Relaxed structures from a DFT study of these cases:
- tetrakis(tert-butoxo)hafnium adsorbed on a full inhibitor layer of acetylacetone (enol) (bound by Hacac → C5H7O2* + ½ H2; 2.7 per nm²) on bare Cu(111)
- the reaction [C5H7O2]* + Hf(OtBu)4 → OtBu* + [C5H7O2]Hf(OtBu)3* (Hf(OtBu)4 = tetrakis(tert-butoxo)hafnium) at a full inhibitor layer of acetylacetone (enol) (bound by Hacac → C5H7O2* + ½ H2; 2.7 per nm²) on bare Cu(111)
- the reaction Hf(OtBu)4 → C16H35HfO4* + H* (by C-H scission; Hf(OtBu)4 = tetrakis(tert-butoxo)hafnium) at a full inhibitor layer of acetylacetone (enol) (bound by Hacac → C5H7O2* + ½ H2; 2.7 per nm²) on bare Cu(111)
- the reaction Hf(OtBu)4 → Hf(OtBu)3* + OtBu* (Hf(OtBu)4 = tetrakis(tert-butoxo)hafnium) at a full inhibitor layer of acetylacetone (enol) (bound by Hacac → C5H7O2* + ½ H2; 2.7 per nm²) on bare Cu(111)
- tetrakis(tert-butoxo)hafnium adsorbed on a full inhibitor layer of acetylacetone (enol) (bound by Hacac → C5H7O2* + ½ H2; 2.7 per nm²), less one molecule per cell, on bare Cu(111)
- the reaction Hf(OtBu)4 → Hf(OtBu)3* + OtBu* (Hf(OtBu)4 = tetrakis(tert-butoxo)hafnium) at a full inhibitor layer of acetylacetone (enol) (bound by Hacac → C5H7O2* + ½ H2; 2.7 per nm²), less one molecule per cell, on bare Cu(111)
- the reaction Hf(OtBu)4 → C16H35HfO4* + H* (by C-H scission; Hf(OtBu)4 = tetrakis(tert-butoxo)hafnium) at a full inhibitor layer of acetylacetone (enol) (bound by Hacac → C5H7O2* + ½ H2; 2.7 per nm²), less one molecule per cell, on bare Cu(111)

They can include metastable forms and reference structures, such as a clean host or a free molecule. Learned potentials proposed many of the starting structures, and made any amorphous part.

A slab (C31Cu108H57HfO10), relaxed in r2SCAN+rVV10 with the first 54 atoms held:
207
Lattice="13.0813 0 0 -6.5407 11.3288 0 0 0 30" pbc="T T F"
Cu 2.907 0 6
Cu 7.267 0 6
Cu 11.628 0 6
Cu 0.727 1.259 6
Cu 5.087 1.259 6
Cu 9.448 1.259 6
Cu -1.454 2.518 6
Cu 2.907 2.518 6
Cu 7.267 2.518 6
Cu 0.727 3.776 6
Cu 5.087 3.776 6
Cu 9.448 3.776 6
Cu -1.454 5.035 6
Cu 2.907 5.035 6
Cu 7.267 5.035 6
Cu -3.634 6.294 6
Cu 0.727 6.294 6
Cu 5.087 6.294 6
Cu -1.454 7.553 6
Cu 2.907 7.553 6
Cu 7.267 7.553 6
Cu -3.634 8.811 6
Cu 0.727 8.811 6
Cu 5.087 8.811 6
Cu -5.814 10.07 6
Cu -1.453 10.07 6
Cu 2.907 10.07 6
Cu 1.454 0 8.056
Cu 5.814 0 8.056
Cu 10.174 0 8.056
Cu -0.727 1.259 8.056
Cu 3.634 1.259 8.056
Cu 7.994 1.259 8.056
Cu 1.454 2.518 8.056
Cu 5.814 2.518 8.056
Cu 10.174 2.518 8.056
Cu -0.727 3.776 8.056
Cu 3.634 3.776 8.056
Cu 7.994 3.776 8.056
Cu -2.907 5.035 8.056
Cu 1.454 5.035 8.056
Cu 5.814 5.035 8.056
Cu -0.727 6.294 8.056
Cu 3.634 6.294 8.056
Cu 7.994 6.294 8.056
Cu -2.907 7.553 8.056
Cu 1.454 7.553 8.056
Cu 5.814 7.553 8.056
Cu -5.087 8.811 8.056
Cu -0.727 8.811 8.056
Cu 3.634 8.811 8.056
Cu -2.907 10.07 8.056
Cu 1.454 10.07 8.056
Cu 5.814 10.07 8.056
Cu 13.076 -0.001 10.12
Cu 6.534 1.22 10.085
Cu 10.906 1.249 10.132
Cu 2.167 1.253 10.125
Cu 0.001 2.497 10.143
Cu 4.347 2.527 10.149
Cu 8.717 2.502 10.073
Cu 2.172 3.75 10.129
Cu -2.17 3.775 10.106
Cu 6.53 3.78 10.127
Cu -0.002 5.018 10.076
Cu 4.366 5.009 10.101
Cu 8.705 5.019 10.128
Cu -2.209 6.277 10.093
Cu 2.159 6.279 10.091
Cu 6.542 6.266 10.106
Cu 4.347 7.54 10.066
Cu 8.717 7.528 10.102
Cu 0.009 7.574 10.109
Cu -2.183 8.782 10.091
Cu 2.166 8.797 10.098
Cu 6.526 8.798 10.066
Cu -0.007 10.043 10.095
Cu -4.372 10.057 10.065
Cu 4.343 10.069 10.137
Cu -2.187 11.321 10.065
Cu 2.172 11.311 10.118
Cu 5.075 1.208 12.101
Cu 9.392 1.188 12.124
Cu -1.442 2.504 12.131
Cu 7.231 2.454 12.053
Cu 0.793 3.82 12.142
Cu 9.426 3.763 12.074
Cu 2.912 5.044 12.11
Cu -1.467 5.1 12.12
Cu 0.742 6.333 12.135
Cu 5.067 6.306 12.088
Cu 2.92 7.512 12.101
Cu -1.454 7.569 12.147
Cu 7.231 7.557 12.094
Cu -3.641 8.788 12.125
Cu 5.083 8.759 12.116
Cu -1.494 10.039 12.093
Cu 7.295 9.984 12.082
Cu -3.612 11.248 12.072
Cu 0.748 1.179 12.194
Cu 2.94 2.487 12.224
Cu 5.059 3.761 12.247
Cu 7.24 5.006 12.207
Cu 9.429 6.315 12.194
Cu 2.909 10.006 12.177
Cu 5.074 11.241 12.192
Cu 0.663 11.303 12.152
Cu 0.759 8.859 12.275
H -0.709 6.341 13.074
O 10.05 2.453 13.65
O -0.535 3.572 13.707
O 12.564 0.538 13.914
O 1.956 1.794 13.923
O 8.448 5.494 13.902
C 1.37 10.003 13.975
O 5.947 4.248 14.06
H 2.439 10.257 14.14
H 0.859 10.98 14.117
H -0.729 8.074 14.509
H 1.714 7.266 14.59
H 4.223 0.534 14.747
H 3.696 5.523 14.742
C 2.183 1.037 14.931
C 10.072 2.645 14.925
H -4.016 7.941 14.935
H 5.426 9.449 14.874
C -0.736 3.651 14.967
C 5.75 5.088 14.998
C 8.039 6.087 14.966
C 6.476 11.283 14.959
H -1.121 9.699 15.088
H 7.984 2.721 15.238
C 0.981 9.202 15.236
C -0.492 8.821 15.269
H 0.483 5.31 15.435
C 1.871 7.979 15.407
H 2.925 8.271 15.4
C 1.214 0.191 15.488
C 3.576 1.045 15.477
H 8.693 1.138 15.517
H 3.954 2.067 15.54
H 1.302 3.76 15.528
C 6.762 5.922 15.51
C 11.159 3.223 15.582
C 4.36 5.19 15.552
H -3.087 6.613 15.619
C 8.996 7.058 15.586
C 5.584 10.263 15.596
C 8.855 2.211 15.666
C 0.365 4.272 15.764
H 4.602 10.702 15.798
H 4.008 4.203 15.86
H -0.74 8.412 16.252
H 3.661 0.542 16.44
H 4.285 5.884 16.389
H 6.512 6.532 16.369
H 1.648 7.48 16.355
O 1.219 10.068 16.357
H -5.04 10.95 16.362
H 6.002 9.851 16.513
H 8.688 7.371 16.583
H 8.911 2.411 16.733
H 11.086 3.339 16.655
H 0.179 4.246 16.836
H 6.605 3.406 17.228
H -3.119 9.401 17.391
H 5.073 2.624 17.65
H -1.821 7.271 17.812
H 3.825 8.545 17.754
C 5.942 3.146 18.054
Hf 0.775 10.504 18.186
O 7.103 1.089 18.385
H 5.602 4.071 18.527
C -3.206 9.541 18.47
C 4.218 8.769 18.748
O -0.836 9.591 18.659
H 4.74 9.726 18.703
H -3.273 10.611 18.679
H 8.559 3.273 18.825
H 1.927 7.272 18.823
H -4.128 9.064 18.811
C -1.873 7.453 18.886
H 4.936 7.991 19.024
C 6.666 2.254 19.058
C -1.986 8.948 19.171
H -2.737 6.916 19.283
O 2.183 9.862 19.342
H -0.97 7.052 19.352
C 7.889 2.967 19.63
H 4.862 1.301 19.766
C 2.316 7.524 19.813
C 3.076 8.847 19.758
H 2.961 6.708 20.146
C 5.717 1.84 20.181
H 7.595 3.858 20.188
H 8.434 2.298 20.299
H 1.474 7.606 20.504
H 5.347 2.711 20.727
C -2.043 9.202 20.675
H 6.231 1.183 20.888
H -2.109 10.273 20.874
H -2.91 8.71 21.121
C 3.601 9.221 21.141
H 4.111 10.185 21.097
H -1.14 8.816 21.152
H 4.302 8.471 21.511
H 2.772 9.302 21.846

A slab (C15Cu108H21O6), relaxed in r2SCAN+rVV10 with the first 54 atoms held:
150
Lattice="13.0813 0 0 -6.5407 11.3288 0 0 0 25" pbc="T T F"
Cu 2.907 0 6
Cu 7.267 0 6
Cu 11.628 0 6
Cu 0.727 1.259 6
Cu 5.087 1.259 6
Cu 9.448 1.259 6
Cu -1.454 2.518 6
Cu 2.907 2.518 6
Cu 7.267 2.518 6
Cu 0.727 3.776 6
Cu 5.087 3.776 6
Cu 9.448 3.776 6
Cu -1.454 5.035 6
Cu 2.907 5.035 6
Cu 7.267 5.035 6
Cu -3.634 6.294 6
Cu 0.727 6.294 6
Cu 5.087 6.294 6
Cu -1.454 7.553 6
Cu 2.907 7.553 6
Cu 7.267 7.553 6
Cu -3.634 8.811 6
Cu 0.727 8.811 6
Cu 5.087 8.811 6
Cu -5.814 10.07 6
Cu -1.453 10.07 6
Cu 2.907 10.07 6
Cu 1.454 0 8.056
Cu 5.814 0 8.056
Cu 10.174 0 8.056
Cu -0.727 1.259 8.056
Cu 3.634 1.259 8.056
Cu 7.994 1.259 8.056
Cu 1.454 2.518 8.056
Cu 5.814 2.518 8.056
Cu 10.174 2.518 8.056
Cu -0.727 3.776 8.056
Cu 3.634 3.776 8.056
Cu 7.994 3.776 8.056
Cu -2.907 5.035 8.056
Cu 1.454 5.035 8.056
Cu 5.814 5.035 8.056
Cu -0.727 6.294 8.056
Cu 3.634 6.294 8.056
Cu 7.994 6.294 8.056
Cu -2.907 7.553 8.056
Cu 1.454 7.553 8.056
Cu 5.814 7.553 8.056
Cu -5.087 8.811 8.056
Cu -0.727 8.811 8.056
Cu 3.634 8.811 8.056
Cu -2.907 10.07 8.056
Cu 1.454 10.07 8.056
Cu 5.814 10.07 8.056
Cu 13.074 0.002 10.124
Cu 6.53 1.234 10.071
Cu 2.168 1.251 10.128
Cu 10.896 1.251 10.139
Cu 0 2.502 10.142
Cu 8.717 2.5 10.082
Cu 2.175 3.748 10.131
Cu 6.534 3.777 10.132
Cu 10.904 3.766 10.091
Cu -0.001 5.023 10.088
Cu 4.366 5.008 10.102
Cu 8.705 5.025 10.132
Cu -2.206 6.278 10.124
Cu 2.177 6.28 10.08
Cu 6.541 6.268 10.106
Cu -0.013 7.542 10.083
Cu 4.341 7.542 10.074
Cu 8.716 7.53 10.105
Cu -2.191 8.801 10.085
Cu 2.168 8.797 10.087
Cu 6.52 8.8 10.07
Cu -0.01 10.047 10.087
Cu -4.372 10.055 10.07
Cu 4.358 10.075 10.115
Cu -2.183 11.316 10.075
Cu 2.175 11.321 10.109
Cu 4.352 2.518 10.158
Cu 5.093 1.193 12.116
Cu 7.227 2.435 12.062
Cu 11.627 2.493 12.124
Cu 0.791 3.834 12.143
Cu 9.415 3.758 12.066
Cu -1.462 5.096 12.114
Cu 2.914 5.061 12.11
Cu 0.742 6.336 12.108
Cu 5.056 6.321 12.084
Cu 2.896 7.548 12.138
Cu -1.449 7.565 12.135
Cu 7.232 7.564 12.094
Cu -3.63 8.794 12.132
Cu 0.715 8.795 12.144
Cu 5.069 8.774 12.124
Cu -1.453 10.033 12.139
Cu 2.878 10.018 12.137
Cu 7.292 9.993 12.085
Cu -3.6 11.245 12.075
Cu 0.694 11.271 12.137
Cu 0.758 1.197 12.19
Cu 9.372 1.159 12.173
Cu 2.945 2.487 12.229
Cu 5.06 3.763 12.241
Cu 7.242 5.017 12.207
Cu -3.626 6.318 12.215
Cu 5.054 11.241 12.195
O 10.024 2.538 13.657
O -0.631 3.769 13.656
O 12.576 0.668 13.864
O 8.47 5.529 13.907
O 1.981 1.892 13.96
O 5.988 4.28 14.025
H 4.141 0.353 14.82
H 3.775 5.725 14.779
C 12.976 0.106 14.947
C 10.03 2.793 14.92
C -0.791 3.821 14.931
H -4.023 7.983 14.901
H 5.42 9.579 14.924
C 2.177 1.108 14.952
C 5.779 5.095 14.985
C 8.051 6.123 14.967
H 7.958 2.989 15.255
H 0.538 5.413 15.34
C 1.163 0.308 15.502
C 3.571 1.014 15.49
H 8.568 1.358 15.468
H 4.065 1.985 15.452
H 1.246 3.814 15.479
C 4.382 5.184 15.52
C 6.779 5.931 15.514
C 11.117 3.393 15.562
H 3.946 4.188 15.609
H -3.09 6.688 15.633
C -4.092 7.118 15.576
C 5.487 10.462 15.574
H 4.485 10.898 15.609
C 8.795 2.41 15.663
C 0.348 4.396 15.703
H 6.518 6.531 16.376
H -5.13 11.062 16.385
H 3.607 0.6 16.497
H 4.325 5.713 16.471
H -2.029 3.524 16.634
H 8.665 7.458 16.559
H 5.799 10.151 16.57
H 8.873 2.587 16.734
H 0.168 4.411 16.776

A slab (C31Cu108H57HfO10), relaxed in r2SCAN+rVV10 with the first 54 atoms held:
207
Lattice="13.0813 0 0 -6.5407 11.3288 0 0 0 30" pbc="T T F"
Cu 2.907 0 6
Cu 7.267 0 6
Cu 11.628 0 6
Cu 0.727 1.259 6
Cu 5.087 1.259 6
Cu 9.448 1.259 6
Cu -1.454 2.518 6
Cu 2.907 2.518 6
Cu 7.267 2.518 6
Cu 0.727 3.776 6
Cu 5.087 3.776 6
Cu 9.448 3.776 6
Cu -1.454 5.035 6
Cu 2.907 5.035 6
Cu 7.267 5.035 6
Cu -3.634 6.294 6
Cu 0.727 6.294 6
Cu 5.087 6.294 6
Cu -1.454 7.553 6
Cu 2.907 7.553 6
Cu 7.267 7.553 6
Cu -3.634 8.811 6
Cu 0.727 8.811 6
Cu 5.087 8.811 6
Cu -5.814 10.07 6
Cu -1.453 10.07 6
Cu 2.907 10.07 6
Cu 1.454 0 8.056
Cu 5.814 0 8.056
Cu 10.174 0 8.056
Cu -0.727 1.259 8.056
Cu 3.634 1.259 8.056
Cu 7.994 1.259 8.056
Cu 1.454 2.518 8.056
Cu 5.814 2.518 8.056
Cu 10.174 2.518 8.056
Cu -0.727 3.776 8.056
Cu 3.634 3.776 8.056
Cu 7.994 3.776 8.056
Cu -2.907 5.035 8.056
Cu 1.454 5.035 8.056
Cu 5.814 5.035 8.056
Cu -0.727 6.294 8.056
Cu 3.634 6.294 8.056
Cu 7.994 6.294 8.056
Cu -2.907 7.553 8.056
Cu 1.454 7.553 8.056
Cu 5.814 7.553 8.056
Cu -5.087 8.811 8.056
Cu -0.727 8.811 8.056
Cu 3.634 8.811 8.056
Cu -2.907 10.07 8.056
Cu 1.454 10.07 8.056
Cu 5.814 10.07 8.056
Cu 6.523 1.246 10.107
Cu 10.918 1.238 10.115
Cu 2.169 1.252 10.071
Cu -0.009 2.514 10.101
Cu 4.372 2.503 10.1
Cu 8.717 2.506 10.065
Cu 2.163 3.778 10.101
Cu 6.53 3.771 10.083
Cu 10.891 3.755 10.088
Cu -0.009 5.013 10.092
Cu 4.36 5.046 10.126
Cu 8.697 5.029 10.084
Cu -2.195 6.297 10.095
Cu 2.175 6.279 10.082
Cu 6.502 6.272 10.12
Cu -0.026 7.542 10.093
Cu 4.365 7.516 10.112
Cu 8.713 7.554 10.131
Cu -2.212 8.801 10.138
Cu 2.19 8.783 10.079
Cu 6.538 8.792 10.102
Cu -4.362 10.042 10.11
Cu -0.017 10.044 10.086
Cu 4.373 10.064 10.128
Cu -2.162 11.328 10.122
Cu 2.18 11.312 10.062
Cu 6.526 11.306 10.135
Cu 2.911 0.018 12.055
Cu 0.752 1.219 12.089
Cu 9.41 1.246 12.064
Cu 2.917 2.523 12.064
Cu 7.267 2.524 12.067
Cu 11.568 2.522 12.132
Cu 5.088 3.798 12.106
Cu 9.419 3.767 12.11
Cu -1.49 5.039 12.083
Cu 2.927 5.033 12.138
Cu 9.415 6.241 12.121
Cu 0.737 6.28 12.104
Cu 7.202 7.447 12.109
Cu 2.912 7.498 12.108
Cu 5.082 8.729 12.094
Cu 0.762 8.786 12.091
Cu 2.882 10.042 12.087
Cu -1.43 10.095 12.135
Cu 0.737 11.298 12.077
Cu 0.754 3.811 12.161
Cu 7.233 5.011 12.151
Cu -1.431 7.477 12.163
Cu -3.681 8.771 12.243
Cu 7.244 10.041 12.15
Cu 5.098 1.287 12.284
Cu 5.058 11.317 12.256
Cu 5.061 6.132 12.972
O -0.125 2.787 13.692
O -1.893 8.765 13.712
H 4.479 8.692 13.81
O -4.615 9.323 14.05
O 11.512 0.409 14.254
H 8.448 1.888 14.376
H 2.63 7.466 14.403
H 7.558 0.342 14.537
H 6.142 8.323 14.477
H 2.763 0.316 14.596
H 5.138 0.398 14.624
C 5.137 1.485 14.602
H 1.804 1.821 14.562
H -0.216 5.182 14.712
C 5.103 8.547 14.722
C 6.376 2.149 14.846
C 7.651 1.364 14.915
C 3.894 2.128 14.864
C -0.448 3.091 14.914
C 2.656 1.314 15.015
O 4.887 6.146 15.028
C -1.857 8.831 15.004
O 3.769 3.371 15.072
O 6.461 3.379 15.107
H 8.143 5.184 15.053
H 0.214 9.241 15.201
H 5.061 9.514 15.217
C -4.255 9.46 15.26
C 11.337 0.997 15.352
C 0.072 4.393 15.419
H 1.169 4.371 15.436
H -0.2 7.552 15.371
H 7.8 6.844 15.547
C 4.471 7.43 15.539
C 2.952 7.524 15.455
C -0.53 8.562 15.634
C -1.225 2.267 15.708
H 9.445 6.199 15.709
H -5.923 10.7 15.716
C 8.382 5.952 15.792
C -2.965 9.171 15.761
H 2.587 8.471 15.866
H 7.952 1.333 15.964
H 2.499 6.695 15.994
H 3.287 10.925 15.955
H 2.458 1.242 16.09
C -5.283 9.977 16.224
C 10.55 0.269 16.417
H -0.304 4.631 16.413
Hf 5.035 4.428 16.502
H 7.163 9.152 16.552
H -1.451 2.623 16.704
H 8.551 3.412 16.738
H -0.543 8.672 16.718
H -2.829 9.256 16.831
H 6.022 7.596 17.043
C 4.94 7.682 16.979
H 4.699 10.994 17.016
H 10.046 0.959 17.095
H -4.824 10.424 17.106
H 6.478 0.415 17.152
C 8.035 5.454 17.199
O 6.651 5.201 17.281
H 4.637 8.688 17.279
H 4.089 0.257 17.354
O 5.087 2.722 17.507
C 8.8 4.162 17.49
H 9.879 4.337 17.465
O 3.489 5.112 17.511
H 1.012 6.133 17.585
H 4.51 6.974 17.677
H 1.362 3.65 17.979
C 6.575 0.924 18.113
H 7.42 1.615 18.073
H 7.886 7.447 18.053
C 8.402 6.506 18.247
H -3.603 6.699 18.243
H 2.14 7.302 18.286
C 4.122 0.696 18.354
C 5.287 1.687 18.434
C 1.644 6.344 18.449
H 3.17 1.192 18.548
H 8.528 3.783 18.478
C 2.672 5.228 18.654
H 6.778 0.169 18.876
C 1.945 3.902 18.868
H 2.673 3.109 19.029
H -2.296 11.217 19.081
H 8.111 6.158 19.241
H 1.004 6.434 19.33
H 1.275 3.948 19.729
C 5.4 2.27 19.844
H 3.979 6.563 19.757
H 6.179 3.035 19.862
C 3.542 5.569 19.867
H 4.356 4.851 19.959
H 4.46 2.728 20.15
H 5.652 1.493 20.569
H 2.954 5.556 20.787
